Relaxed surfaces of K2MgB4N4H20 (I41/a)

Miller indices refer to the conventional cell with roughly a = 9.6 Å, c = 13.6 Å. A slab's termination, or an adsorbate's site, needn't be the most stable one. Unless it was free, the lattice is the bulk crystal's, which may come from another functional.

A (101) slab (32 B, 160 H, 16 K, 8 Mg and 32 N atoms), relaxed in r2SCAN with the first 114 atoms held:
248
Lattice="9.511 0 0 -0.0248 16.4879 0 0 0 31.0981" pbc="T T F"
N 3.928 0.747 12.446
N 8.671 8.991 12.446
H 2.95 0.465 12.479
H 3.891 1.763 12.467
N 7.455 2.979 12.522
H 7.693 8.709 12.479
H 8.634 10.007 12.467
N 2.687 11.223 12.522
Mg 0.006 2.754 12.636
Mg 4.749 10.998 12.636
H 7.021 2.1 12.798
H 2.253 10.344 12.798
N 1.007 4.558 12.886
N 5.75 12.802 12.886
H 7.299 5.218 13.039
H 2.531 13.462 13.039
H 3.002 3.441 13.127
H 3.856 8.056 13.119
H 7.745 11.685 13.127
H 8.599 16.3 13.119
H 5.847 7.886 13.15
H 1.08 16.13 13.15
H 0.438 5.266 13.343
H 5.181 13.51 13.343
B 6.95 4.121 13.473
B 2.182 12.365 13.473
H 5.726 4.129 13.587
B 2.367 4.358 13.644
H 3.073 5.364 13.613
H 0.007 7.21 13.627
H 0.958 12.373 13.587
B 7.11 12.602 13.644
H 7.816 13.608 13.613
H 4.75 15.453 13.627
B 4.666 0.187 13.713
B 9.409 8.431 13.713
H 5.792 0.678 13.798
B 4.861 8.21 13.81
H 1.024 8.922 13.798
B 0.093 16.454 13.81
N 0.235 1.468 14.252
N 4.978 9.712 14.252
H 7.428 3.971 14.595
H 2.66 12.215 14.595
H 4.062 0.435 14.755
H 1.097 1.628 14.767
H 2.156 4.076 14.823
H 4.775 7.445 14.768
H 8.806 8.679 14.755
H 5.84 9.872 14.767
H 6.899 12.32 14.823
H 0.007 15.689 14.768
H 9.013 1.673 14.93
H 4.246 9.917 14.93
K 4.768 2.758 15.549
K 2.384 6.88 15.549
K 7.139 6.88 15.549
K 0 11.001 15.549
K 2.372 15.123 15.549
K 7.127 15.123 15.549
H 0.522 3.842 16.168
H 5.265 12.086 16.168
H 7.38 1.439 16.275
H 8.439 3.887 16.331
H 5.473 5.08 16.343
H -0.007 6.314 16.33
H 2.612 9.683 16.275
H 3.671 12.131 16.331
H 0.705 13.324 16.343
H 4.736 14.558 16.33
H 2.108 1.544 16.503
H 6.851 9.788 16.503
N 9.301 4.047 16.846
N 4.533 12.291 16.846
H 3.744 4.837 17.3
B 9.418 5.549 17.288
H 8.487 13.081 17.3
B 4.65 13.793 17.288
B 4.87 5.328 17.385
B 0.102 13.572 17.385
H 6.463 0.151 17.485
B 7.169 1.157 17.454
H 3.81 1.387 17.511
H 4.761 6.55 17.471
H 1.695 8.395 17.485
B 2.401 9.401 17.454
H 8.553 9.63 17.511
H -0.007 14.793 17.471
B 2.586 1.394 17.625
B 7.329 9.638 17.625
H 9.098 0.249 17.756
H 4.33 8.493 17.756
H 8.431 5.873 17.948
H 3.664 14.117 17.948
H 6.534 2.074 17.971
H 0.912 5.703 17.979
H 1.766 10.318 17.971
H 5.655 13.947 17.979
H 2.237 0.297 18.059
H 6.98 8.541 18.059
N 8.529 0.957 18.212
N 3.761 9.201 18.212
H 2.515 3.415 18.3
H 7.258 11.659 18.3
Mg 0.019 2.761 18.462
Mg 4.762 11.005 18.462
N 2.081 2.536 18.577
H 5.645 3.753 18.631
H 6.586 5.05 18.619
N 6.824 10.78 18.577
H 0.877 11.996 18.631
H 1.818 13.294 18.619
N 5.608 4.768 18.652
N 0.84 13.012 18.652
H 4.806 3.128 8.146
K 7.409 3.764 8.192
H 9.247 9.042 8.199
H 4.685 0.554 8.298
H 0.093 11.539 8.35
K 2.694 12.027 8.256
K 2.508 4.329 8.363
H 0.918 2.252 8.547
H 7.486 6.376 8.621
H 5.298 10.679 8.634
H 2.759 14.773 8.651
H 3.25 0.959 8.913
H 1.607 6.679 8.857
H 7.888 9.496 8.92
H 6.336 15.244 8.916
N 4.249 1.04 9.075
N 8.89 9.422 9.068
B 4.761 2.495 9.228
H 3.511 6.664 9.449
B 0.006 10.842 9.36
H 8.268 15.163 9.443
H 8.686 2.039 9.473
B 0.288 2.531 9.578
H 0.176 3.765 9.633
H 5.89 2.486 9.702
B 7.231 6.3 9.824
H 3.743 10.11 9.753
H 1.131 10.675 9.841
B 4.798 10.743 9.756
B 2.498 14.628 9.845
B 2.345 6.719 9.851
B 7.119 15.168 9.864
H 4.044 3.116 10.012
H 6.596 5.25 10.024
H 4.524 11.919 9.993
H 1.828 13.599 9.973
H 6.507 7.238 10.133
H 8.825 11.416 10.191
H 1.809 15.572 10.226
H 9.211 5.639 10.323
H 2.478 8.789 10.349
H 4.451 13.854 10.293
H 7.282 0.733 10.485
H 2.131 5.692 10.502
H 6.89 14.117 10.462
N 8.557 6.343 10.652
N 2.006 7.964 10.716
Mg 9.444 8.236 10.676
N 3.823 14.555 10.677
H 6.631 10.636 10.848
Mg 4.774 16.381 10.753
N 6.828 16.376 10.849
H 0.968 0.987 10.865
N 0.943 2.005 10.894
H 5.845 9.226 10.856
N 5.702 10.228 10.926
H 1.922 2.274 10.952
H 7.105 3.134 11.58
H 8.361 6.077 11.615
H 2.361 11.372 11.571
K 9.384 13.864 11.553
H 3.604 14.219 11.612
H 2.356 7.878 11.667
K 4.775 5.827 11.786
H 7.251 16.242 11.762
H 1.205 4.963 11.974
H 5.946 13.2 11.968
H 8.343 0.555 19.128
H 3.569 8.806 19.131
H 2.453 5.55 19.24
K 4.677 16.446 19.382
H 2.424 2.385 19.522
K 9.481 8.444 19.535
H 7.15 10.635 19.529
H 7.253 14.02 19.504
H 1.279 15.886 19.804
H 5.882 7.78 19.886
H 8.677 4.609 20.082
H 7.687 3.35 20.155
N 8.676 3.597 20.186
N 2.73 5.455 20.214
H 2.89 11.277 20.206
N 3.814 11.708 20.174
H 3.627 12.707 20.154
Mg 4.777 5.478 20.411
H 2.339 4.564 20.507
H 1.109 10.61 20.472
Mg 0.135 13.632 20.496
N 7.565 13.907 20.466
H 2.452 7.689 20.674
N 1.109 15.484 20.724
H 5.952 2.259 20.838
N 5.656 7.324 20.767
H 8.676 10.879 20.802
H 7.094 13.063 20.788
H 3.125 14.438 20.794
H 3.967 2.438 20.885
H 7.576 6.111 20.938
H 0.832 6.547 20.883
H 7.74 16.137 20.851
B 2.053 6.593 21.04
H 0.569 16.193 21.208
H 5.1 8.012 21.268
B 0.271 10.829 21.339
B 7.195 15.145 21.32
H 4.898 10.103 21.403
H 5.989 15.413 21.373
B 4.989 2.595 21.537
B 6.97 7.001 21.543
B 4.61 11.283 21.462
H 5.661 11.933 21.523
B 2.461 15.234 21.465
H 9.465 1.989 21.632
B 9.27 3.204 21.581
H 3.144 16.239 21.648
H 7.732 7.957 21.681
H 0.821 3.77 21.775
N 5.152 4.1 21.95
N 0.588 12.241 21.972
H 0.283 9.91 22.148
H 2.308 6.45 22.239
H 6.073 4.305 22.326
H 1.554 12.263 22.284
H 4.919 1.84 22.516
H 8.497 3.51 22.522
H 3.964 11.477 22.505
H 7.584 14.998 22.488
H 2.234 14.72 22.561
H 4.507 4.324 22.701
H 6.697 6.571 22.668
K 7.336 1.194 22.776
H 0.041 12.369 22.817
K 4.642 13.891 22.824
K 9.263 6.107 22.956

A (110) slab (16 B, 80 H, 8 K, 4 Mg and 16 N atoms), relaxed in r2SCAN with the first 70 atoms held:
124
Lattice="9.511 0 0 0.0248 9.511 0 0 0 31.052" pbc="T T F"
N 8.159 8.675 12.093
B 4.591 9.406 12.075
H 3.367 9.495 12.147
K 2.384 2.378 12.159
H 1.426 4.771 12.171
B 0.202 4.86 12.243
N 6.145 5.592 12.225
K 2.396 7.133 12.159
H 5.958 6.57 12.436
B 9.519 9.409 12.367
H 5.044 0.899 12.6
H 4.94 8.419 12.721
H 9.283 1.024 12.818
H 7.59 8.639 12.935
H 4.15 4.75 12.998
H 0.714 8.804 13.171
H 7.649 2.258 13.402
H 6.055 2.365 13.533
N 9.208 4.978 13.725
Mg 7.146 4.755 13.842
N 6.917 2.694 13.96
H 0.028 5.84 14.152
H 0.131 4.245 14.283
H 3.089 1.687 14.514
H 3.261 4.321 14.75
H 7.159 7.751 14.687
H 1.36 2.608 14.867
H 3.488 6.971 14.964
H 1.497 6.847 15.085
H 5.334 5.948 15.249
B 2.486 2.395 15.318
B 7.034 2.188 15.442
K 0 0 15.526
K 4.756 0 15.526
H 7.12 0.964 15.514
N 6.312 5.758 15.46
H 2.416 8.547 15.538
N 3.224 3.753 15.592
B 2.501 7.323 15.61
B 7.05 7.116 15.734
H 4.202 3.563 15.803
H 8.039 2.664 15.967
H 6.048 2.54 16.088
H 8.176 6.903 16.185
H 6.275 5.19 16.302
H 2.377 1.76 16.365
H 6.446 7.824 16.538
H 9.405 5.266 16.769
H 9.508 3.671 16.9
N 2.619 6.817 17.092
Mg 2.39 4.755 17.21
N 0.328 4.533 17.328
H 3.481 7.146 17.519
H 1.886 7.253 17.65
H 8.822 0.707 17.881
H 1.946 0.872 18.117
H 5.386 4.761 18.054
H 0.253 8.487 18.234
H 4.596 1.092 18.331
H 4.492 8.612 18.452
H 3.578 2.941 18.616
B 0.017 0.102 18.685
N 3.391 3.919 18.827
B 9.334 4.651 18.809
H 6.169 0.016 18.905
K 7.139 2.378 18.893
H 8.11 4.74 18.881
K 7.152 7.133 18.893
B 4.945 0.105 18.977
N 1.377 0.836 18.959
H 6.853 2.822 7.994
H 7.744 6.314 7.983
H 8.185 8.965 8.001
H 6.372 0.931 8.322
H 6.159 7.468 8.385
B 7.296 7.163 8.748
B 6.371 2.051 8.813
K 5.644 4.888 8.858
N 8.166 8.455 8.877
H 5.196 2.346 9.04
H 9.129 8.213 9.079
H 7.211 6.658 9.871
H 4.731 0.389 9.965
H 8.088 2.493 10.106
N 7.18 2.053 10.182
H 4.897 8.315 10.23
Mg 7.201 9.496 10.404
N 5.129 9.221 10.623
H 6.697 2.56 10.916
H 4.094 5.438 11.097
H 0.622 0.007 11.316
H 6.755 5.639 11.412
H 5.008 3.721 11.511
H 9.378 5.856 11.608
H 9.229 3.862 11.717
B 4.792 4.85 11.944
H 8.342 7.697 11.875
B 4.765 4.651 19.109
H 1.207 1.804 19.218
H 0.283 5.669 19.326
H 0.176 3.674 19.453
H 4.574 5.783 19.535
H 2.858 3.881 19.692
H 8.917 9.493 19.733
H 5.454 4.055 19.938
H 3.142 6.948 19.92
H 1.543 6.89 20.048
N 4.401 0.275 20.442
N 2.364 7.322 20.459
Mg 2.361 9.383 20.54
H 4.63 1.189 20.821
H 4.837 9.12 21.089
H 0.083 2.164 21.515
H 2.031 2.585 21.609
K 0.627 4.723 21.943
B 2.577 6.922 21.978
H 2.955 5.759 22.102
B 1.1 2.008 22.192
N 1.425 0.492 22.294
H 3.419 7.661 22.472
H 0.624 9.459 22.517
H 1.513 7.084 22.58
H 2.061 0.292 23.059
H 0.939 2.554 23.284

A (001) slab (16 B, 80 H, 8 K, 4 Mg and 16 N atoms), relaxed in r2SCAN with the first 64 atoms held:
124
Lattice="9.5234 0 0 0 9.5234 0 0 0 30.9676" pbc="T T F"
K 2.381 2.381 12.126
K 7.143 2.381 12.126
B 9.317 0.088 12.185
B 0.207 4.674 12.185
N 5.822 5.915 12.506
N 3.701 8.37 12.506
H 8.618 5.043 12.558
H 1.306 6.459 12.57
H 8.217 7.826 12.57
H 0.905 9.242 12.558
H 6.72 5.622 12.883
H 2.803 8.663 12.883
H 4.693 0.863 13.012
H 4.83 3.899 13.012
H 8.8 0.707 13.113
H 0.724 4.054 13.113
Mg 4.762 7.143 13.805
H 1.674 1.657 14.497
H 7.85 3.105 14.497
H 1.518 7.074 14.598
H 8.006 7.211 14.598
H 3.241 5.184 14.727
H 6.282 9.101 14.727
H 4.078 1.075 15.039
H 5.445 3.687 15.039
H 6.861 1.476 15.051
H 2.662 3.286 15.051
N 3.534 6.082 15.103
N 5.989 8.203 15.103
B 2.293 2.174 15.424
B 7.23 2.587 15.424
K 0 0 15.484
K 0 4.762 15.484
B 2.293 6.936 15.544
B 7.23 7.349 15.544
N 3.534 1.32 15.864
N 5.989 3.441 15.864
H 4.078 5.836 15.929
H 6.861 6.238 15.916
H 2.662 8.048 15.916
H 5.445 8.449 15.929
H 3.241 0.422 16.241
H 6.282 4.339 16.241
H 1.518 2.313 16.37
H 8.006 2.449 16.37
H 1.674 6.419 16.471
H 7.85 7.866 16.471
Mg 4.762 2.381 17.163
H 8.8 5.469 17.855
H 0.724 8.816 17.855
H 4.693 5.625 17.956
H 4.83 8.66 17.956
H 6.72 0.861 18.085
H 2.803 3.901 18.085
H 8.618 0.281 18.409
H 1.306 1.698 18.397
H 8.217 3.064 18.397
H 0.905 4.48 18.409
N 5.822 1.154 18.462
N 3.701 3.608 18.462
B 9.317 4.85 18.782
K 2.381 7.143 18.842
K 7.143 7.143 18.842
B 0.207 9.436 18.782
H 6.629 6.45 7.767
H 3.091 7.409 7.882
H 0.688 8.294 8.222
H 8.941 5.571 8.438
H 7.695 7.951 8.531
H 1.984 6.002 8.776
B 7.224 6.848 8.768
K 4.583 5.435 8.854
B 2.403 7.166 8.867
N 1.202 8.139 9.082
N 8.381 5.883 9.224
H 1.531 9.054 9.367
H 8.059 5.038 9.68
H 6.438 6.968 9.711
H 3.119 7.217 9.866
Mg 9.504 7.137 10.424
H 4.086 0.697 11.104
H 5.483 4.058 11.106
H 9.45 0.864 11.238
H 0.077 3.894 11.24
H 1.927 5.659 11.329
H 7.573 8.65 11.353
H 3.857 5.036 11.688
N 1.041 5.922 11.75
H 6.07 6.473 11.689
H 3.454 7.85 11.665
N 8.468 8.368 11.745
H 5.691 9.241 11.738
B 4.569 0.088 12.065
B 4.972 4.674 12.061
B 4.569 4.85 18.903
B 4.972 9.436 18.907
N 1.041 1.161 19.218
N 8.468 3.606 19.222
H 5.691 4.479 19.23
H 3.857 0.274 19.28
H 6.07 1.711 19.279
H 3.454 3.089 19.303
H 1.927 0.898 19.639
H 7.573 3.889 19.614
H 9.45 5.626 19.73
H 0.077 8.655 19.727
H 4.086 5.458 19.864
H 5.483 8.82 19.861
Mg 9.504 2.375 20.544
H 3.119 2.455 21.101
H 8.059 0.276 21.288
H 6.438 2.207 21.257
H 1.531 4.292 21.601
N 8.381 1.121 21.744
N 1.202 3.377 21.885
K 4.583 0.674 22.113
B 2.403 2.404 22.1
H 1.984 1.24 22.192
B 7.224 2.086 22.199
H 7.695 3.19 22.437
H 8.941 0.809 22.53
H 0.688 3.532 22.746
H 3.091 2.647 23.086
H 6.629 1.688 23.2

A (103) slab (24 B, 120 H, 12 K, 6 Mg and 24 N atoms), relaxed in r2SCAN with the first 119 atoms held:
186
Lattice="9.5234 0 0 -4.7617 15.7853 0 0 0 32.1312" pbc="T T F"
H 7.211 0.299 12.169
H 0.863 3.972 12.196
N -1.154 5.085 12.231
H 3.899 3.848 12.254
H 5.622 7.146 12.519
Mg -2.381 9.31 12.52
H 5.184 11.078 12.708
H 3.286 11.741 12.755
H -1.698 5.658 12.873
B 2.174 12.233 12.935
B 0.088 4.499 12.993
H 5.043 5.29 13.033
B -2.587 12.284 13.043
N 5.915 3.165 13.133
H 5.622 2.192 13.175
B 4.674 4.125 13.169
N 6.082 10.974 13.173
H 1.075 10.454 13.346
H -1.476 12.109 13.538
H 2.313 13.337 13.461
H 0.707 5.362 13.612
H -3.105 13.24 13.619
H -0.281 3.652 13.803
H 0.707 0.212 13.851
H 3.687 9.217 13.928
N 1.32 11.297 13.862
K 2.381 2.132 14.04
H 6.459 3.294 13.985
H -0.422 8.327 14.001
H 7.826 0.97 14.094
H 0.422 11.723 14.078
H 4.054 4.052 14.228
N -1.32 8.752 14.217
H 5.836 10.832 14.151
H 5.043 0.612 14.276
H 3.105 6.81 14.46
H 1.476 7.941 14.541
H -0.707 14.688 14.467
H 7.211 6.712 14.618
H -1.075 9.596 14.733
B 0.088 0.139 14.91
N 8.37 1.099 14.946
H 8.663 2.072 14.904
N 3.441 9.076 14.906
B 2.587 7.765 15.036
H 4.48 14.76 15.046
B -2.174 7.816 15.144
B -0.088 15.55 15.086
H 1.698 14.391 15.206
H 6.238 8.309 15.324
H 4.339 8.971 15.371
Mg 2.381 10.739 15.559
H 3.901 12.904 15.56
H 0.863 0.416 15.825
N 1.154 14.965 15.848
H 3.899 0.293 15.883
H 1.657 3.781 15.884
H 7.074 3.965 15.91
K 0 5.716 16.066
K 4.762 5.716 16.066
K -2.381 13.608 16.066
H 2.449 7.466 16.222
H -1.657 7.65 16.247
H 5.625 11.138 16.248
H -0.863 11.015 16.306
N 3.608 12.252 16.283
Mg 7.143 0.692 16.572
H 0.861 14.313 16.571
H 5.184 2.46 16.76
H 3.286 3.122 16.807
H 3.064 12.825 16.925
B 2.174 3.615 16.987
B 4.85 11.666 17.045
B 6.936 3.666 17.095
H 0.281 12.457 17.085
N 6.082 2.355 17.225
H 0.861 9.359 17.227
N 1.154 10.332 17.186
B -0.088 11.292 17.221
H 1.075 1.836 17.398
H 2.313 4.719 17.513
H 8.048 3.49 17.59
H 6.419 4.621 17.671
H 5.469 12.529 17.664
N 1.32 2.679 17.914
H 5.469 7.379 17.903
H 4.48 10.819 17.855
H 3.687 0.599 17.98
H 1.698 10.461 18.037
H 0.422 3.104 18.13
H 3.064 8.137 18.146
K -2.381 9.299 18.092
H 4.339 15.494 18.053
H 5.836 2.214 18.203
N 8.203 0.134 18.27
H 0.281 7.779 18.328
H -0.707 11.219 18.28
H -0.707 6.069 18.519
H -1.657 13.977 18.512
H -3.286 15.108 18.593
H 2.449 13.879 18.67
H 8.449 0.977 18.785
N 3.441 0.458 18.958
B 4.85 7.306 18.963
N 3.608 8.266 18.998
H 3.901 9.239 18.956
H 4.48 6.141 19.098
B -0.088 6.932 19.138
B -2.174 14.932 19.088
B 2.587 14.983 19.196
H 1.698 5.773 19.258
H 4.339 0.353 19.424
H 1.476 15.476 19.376
Mg 2.381 2.121 19.611
H 3.901 4.286 19.612
N 1.154 6.347 19.9
H -0.863 7.46 19.936
H 5.625 7.583 19.877
H 2.313 11.132 19.962
H 6.154 5.054 7.75
K 5.47 7.427 8.126
H 7.738 4.15 8.548
B 6.784 4.864 8.804
H 7.205 5.943 9.23
H 5.415 3.387 9.56
H 8.216 2.05 9.772
N 5.902 4.201 9.922
H 0.846 8.741 10.012
H 5.202 9.055 10.057
H -1.473 9.802 10.083
H 5.168 4.807 10.276
H 4.203 7.324 10.306
H 2.977 15.367 10.378
H 6.092 0.699 10.573
N 8.06 1.88 10.762
B 4.787 8.255 10.903
B 7.25 0.55 10.967
B 0.144 8.727 11.017
N -1.029 9.784 10.995
H -0.339 7.599 11.149
H -0.651 10.719 11.11
H -0.534 1.812 11.163
H 6.595 7.134 11.243
Mg 7.112 3.596 11.509
H -0.854 5.744 11.517
H 3.97 8.831 11.6
N 5.976 7.743 11.775
H 1.687 12.4 11.809
H -2.459 12.594 11.851
H 0.84 8.961 11.999
K 2.202 6.737 12.072
K 0.231 14.441 12.159
K 4.428 14.095 12.319
K 0.357 13.019 19.922
H 5.633 2.525 20.039
H 8.517 2.238 20.118
K 7.188 4.993 20.196
N 3.633 3.61 20.322
H -2.293 14.64 20.27
H 3.098 14.793 20.301
H 0.111 3.808 20.546
H 0.907 5.733 20.67
Mg 2.417 7.819 20.697
H 0.431 9.53 20.744
B 4.863 2.878 20.938
B -0.247 2.717 20.961
H 3.159 4.164 21.04
N 1.002 1.778 21.146
B 2.147 10.824 21.149
H 0.754 0.796 21.205
N 1.309 9.49 21.25
H 4.488 1.856 21.522
H 3.245 10.646 21.647
H 5.511 3.546 21.748
H 1.594 11.763 21.739
K 6.912 1.016 21.799
H 1.456 1.994 22.029
H 8.643 2.896 22.003
H 4.33 6.573 22.154
H 1.037 9.324 22.215
H 2.293 5.136 22.348
N 3.482 7.106 22.302
H 1.271 6.785 22.811
H 3.751 7.844 22.944
B 2.348 6.201 22.968
H 2.543 5.985 24.148

A (103) slab (40 B, 200 H, 20 K, 10 Mg and 40 N atoms), relaxed in r2SCAN with the first 121 atoms held:
310
Lattice="9.5234 0 0 -4.7617 15.7853 0 0 0 40.2355" pbc="T T F"
H 2.449 7.466 16.222
H -1.657 7.65 16.247
H 5.625 11.138 16.248
H -0.863 11.015 16.306
N 3.608 12.252 16.283
Mg 7.143 0.692 16.572
H 0.861 14.313 16.571
H 5.184 2.46 16.76
H 3.286 3.122 16.807
H 3.064 12.825 16.925
B 2.174 3.615 16.987
B 4.85 11.666 17.045
B 6.936 3.666 17.095
H 0.281 12.457 17.085
N 6.082 2.355 17.225
H 0.861 9.359 17.227
N 1.154 10.332 17.186
B -0.088 11.292 17.221
H 1.075 1.836 17.398
H 2.313 4.719 17.513
H 8.048 3.49 17.59
H 6.419 4.621 17.671
H 5.469 12.529 17.664
N 1.32 2.679 17.914
H 5.469 7.379 17.903
H 4.48 10.819 17.855
H 3.687 0.599 17.98
H 1.698 10.461 18.037
H 0.422 3.104 18.13
H 3.064 8.137 18.146
K -2.381 9.299 18.092
H 4.339 15.494 18.053
H 5.836 2.214 18.203
N 8.203 0.134 18.27
H 0.281 7.779 18.328
H -0.707 11.219 18.28
H -0.707 6.069 18.519
H -1.657 13.977 18.512
H -3.286 15.108 18.593
H 2.449 13.879 18.67
H 8.449 0.977 18.785
N 3.441 0.458 18.958
B 4.85 7.306 18.963
N 3.608 8.266 18.998
H 3.901 9.239 18.956
H 4.48 6.141 19.098
B -0.088 6.932 19.138
B -2.174 14.932 19.088
B 2.587 14.983 19.196
H 1.698 5.773 19.258
H 4.339 0.353 19.424
H 1.476 15.476 19.376
Mg 2.381 2.121 19.611
H 3.901 4.286 19.612
N 1.154 6.347 19.9
H -0.863 7.46 19.936
H 5.625 7.583 19.877
H -3.105 10.948 19.936
H 2.313 11.132 19.962
K 7.143 4.99 20.118
K 0 12.883 20.118
K 4.762 12.883 20.118
H 5.625 2.52 20.3
N 3.608 3.633 20.335
H -2.313 14.633 20.274
H 3.105 14.817 20.299
H 8.66 2.397 20.358
H 0.861 5.694 20.623
Mg 2.381 7.859 20.624
H 0.422 9.627 20.812
H -1.476 10.289 20.859
H 3.064 4.207 20.977
B -2.587 10.782 21.039
B 4.85 3.048 21.097
H 0.281 3.838 21.137
B 2.174 10.833 21.148
N 1.154 1.714 21.238
H 0.861 0.741 21.279
B -0.088 2.674 21.273
N 1.32 9.522 21.277
H 5.836 9.003 21.451
H 3.286 10.657 21.642
H -2.449 11.886 21.565
H 5.469 3.91 21.716
H 1.657 11.788 21.723
H 4.48 2.2 21.907
H -1.075 7.766 22.032
N 6.082 9.846 21.966
H 0.707 14.546 21.955
K 7.143 0.681 22.144
H 1.698 1.842 22.089
H 4.339 6.876 22.106
H 5.184 10.271 22.182
H -1.698 15.304 22.199
H -0.707 2.6 22.332
N 3.441 7.301 22.322
H 1.075 9.381 22.256
H -4.48 14.946 22.38
H 7.866 5.359 22.564
H 6.238 6.489 22.646
H 4.054 13.236 22.571
H 2.449 5.261 22.722
H 3.687 8.144 22.837
H 3.901 0.621 23.009
N -1.32 7.625 23.01
B 0.088 14.473 23.015
N -1.154 15.433 23.05
B 7.349 6.314 23.14
B 2.587 6.365 23.248
H -0.281 13.308 23.15
B 4.674 14.099 23.191
H -3.064 12.94 23.31
H 1.476 6.858 23.429
H -0.422 7.52 23.476
Mg -2.381 9.288 23.663
H -0.861 11.453 23.664
H 0.863 14.75 23.93
H 6.419 2.33 23.989
H 2.313 2.514 24.014
N -3.608 13.514 23.952
H 3.899 14.627 23.988
H 6.483 4.74 7.828
K 5.754 7.105 8.239
H 8.008 3.806 8.71
B 7.061 4.547 8.911
H 7.49 5.625 9.337
H 5.642 3.1 9.636
N 6.114 3.923 9.998
H 1.125 8.291 10.071
H 5.483 8.878 10.066
H -0.914 9.752 10.097
H 8.452 1.703 10.208
H 5.368 4.542 10.3
H 4.61 7.111 10.47
H 2.676 15.192 10.59
H 5.993 0.731 10.95
B 5.179 8.1 10.98
N -0.495 9.723 11.02
B 0.546 8.535 11.125
H -0.01 10.61 11.11
N 8.128 1.584 11.163
H 7.073 7.1 11.229
B 7.127 0.382 11.282
H -0.687 5.463 11.474
H -0.04 7.516 11.504
H 8.965 1.443 11.72
Mg 7.208 3.388 11.689
H 4.379 8.657 11.711
H -2.404 12.71 11.678
N 6.461 7.7 11.776
H 1.828 12.267 11.818
H 1.373 8.829 11.978
H 1.036 3.751 12.133
K 2.545 6.469 12.13
H 3.98 3.584 12.229
N -0.973 4.869 12.246
K 4.384 13.967 12.244
K 0.152 14.273 12.183
H 5.5 10.894 12.391
H 7.083 0.023 12.457
Mg -1.918 9.303 12.487
H 6.205 7.127 12.577
H 5.054 5.202 12.708
H -1.437 5.508 12.888
N -3.168 10.929 12.937
B -2.462 12.329 12.852
B 0.289 4.265 12.963
H 3.37 11.713 12.95
B 2.208 12.112 12.989
B 4.697 4.09 13.092
N 5.957 3.18 13.33
H 1.25 10.244 13.311
H -1.319 12.242 13.297
H 5.68 2.22 13.514
H -3.035 13.197 13.515
H 2.204 13.216 13.543
H 0.563 0.325 13.551
H 0.921 5.108 13.6
H -0.068 3.406 13.765
N 1.355 11.118 13.824
H 6.043 10.768 13.893
H 3.815 9.215 14.003
H 0.409 11.459 13.969
H 7.714 1.01 14.09
H 4.019 4.245 14.108
H 4.992 0.568 14.229
K 2.453 2.186 14.173
H 6.44 3.47 14.18
H -0.147 8.453 14.233
N -1.086 8.836 14.321
H -2.015 6.735 14.514
H 3.269 6.793 14.534
H 1.617 7.874 14.456
H -0.78 14.674 14.499
B 0.043 0.16 14.676
H 4.464 14.767 14.759
N 8.33 1.091 14.897
H 8.62 2.066 14.888
H -0.962 9.666 14.897
B 2.683 7.741 15.049
N 3.515 9.066 14.964
B -2.022 7.827 15.087
H 6.35 8.254 15.098
B -0.127 15.54 15.086
H 1.674 14.394 15.195
H 0.9 0.374 15.528
H 4.387 8.974 15.48
Mg 2.406 10.709 15.587
H 3.903 12.904 15.563
N 1.125 14.967 15.833
H 3.882 0.316 15.872
H 1.658 3.795 15.886
H 7.075 3.972 15.908
K 0.031 5.733 16.126
K -2.292 13.463 16.156
K 4.626 5.617 16.286
H 3.856 9.571 24.119
H 0.902 9.709 24.094
K 4.752 4.247 24.263
K -0.037 4.288 24.333
H 7.208 6.017 24.322
H 3.106 6.204 24.35
K 2.325 12.093 24.289
N -1.126 10.77 24.37
H 5.607 12.86 24.667
Mg -2.337 14.983 24.717
H 0.482 0.98 24.875
H 8.039 1.6 24.86
H 5.006 10.995 24.9
B 0.121 10.014 24.995
B 6.964 2.156 25.074
H 5.455 7.886 25.148
B 4.571 9.857 25.072
H -1.58 11.319 25.096
B 2.223 2.2 25.199
N 5.77 8.852 25.183
N 1.381 0.885 25.341
H -0.258 8.976 25.534
H 5.808 0.44 25.571
H 3.352 2.023 25.639
H 7.18 3.262 25.562
H 1.727 3.146 25.81
H 0.716 10.691 25.829
N 6.085 1.3 26.041
H 3.645 15.298 25.978
H 0.547 6.118 26.074
H 6.2 8.925 26.104
H 3.858 9.895 26.076
H -0.379 13.873 26.194
H 1.13 0.768 26.321
H 5.204 1.762 26.252
H 4.95 6.255 26.393
K 2.51 7.733 26.413
H 3.54 12.833 26.359
N -1.241 14.379 26.378
H 3.936 4.567 26.634
H 1.739 13.642 26.634
H -1.799 6.778 26.658
H -2.361 12.434 26.746
H -0.939 15.209 26.886
B 2.895 13.626 27.049
N 3.513 15.063 26.959
H 6.486 4.339 27.144
H -0.276 4.666 27.147
B 4.632 5.401 27.221
B 0.046 5.858 27.174
B -2.172 13.513 27.293
H 4.452 15.051 27.342
H -3.268 14.08 27.417
N -1.201 6.751 27.481
H -0.928 7.721 27.603
Mg 7.097 0.773 27.778
K 5.048 11.459 27.819
N 5.912 4.778 27.861
H 8.509 3.047 28.021
H 0.905 6.016 28.04
H 3.935 5.923 28.088
H 3.697 0.746 28.221
H 2.907 13.239 28.214
H 0.746 1.245 28.256
H 6.683 9.38 28.327
K 2.363 3.528 28.35
H 4.791 8.733 28.379
H -1.711 13.301 28.418
H 5.66 4.016 28.487
N 8.256 2.271 28.627
H 4.77 2.325 28.723
Mg 7.058 6.071 29.039
B 4.431 1.21 29.092
B 5.769 9.016 29.073
B -0.011 1.543 29.189
N 5.702 0.3 29.264
H 0.712 15.096 29.287
H 7.718 2.69 29.389
H 9.161 0.493 29.732
H 5.467 9.967 29.802
K -2.758 15.314 29.831
N 6.215 7.777 29.916
H 0.642 2.192 30.013
H 3.785 1.343 30.133
H 6.133 0.495 30.163
H -0.696 4.405 30.336
N -1.404 5.102 30.531
H 5.429 7.437 30.463
H 6.874 8.093 30.622
H 6.692 3.288 30.726
H 5.822 5.07 30.688
B 6.795 4.439 31.133
H -0.981 5.716 31.216
H 6.764 4.467 32.345
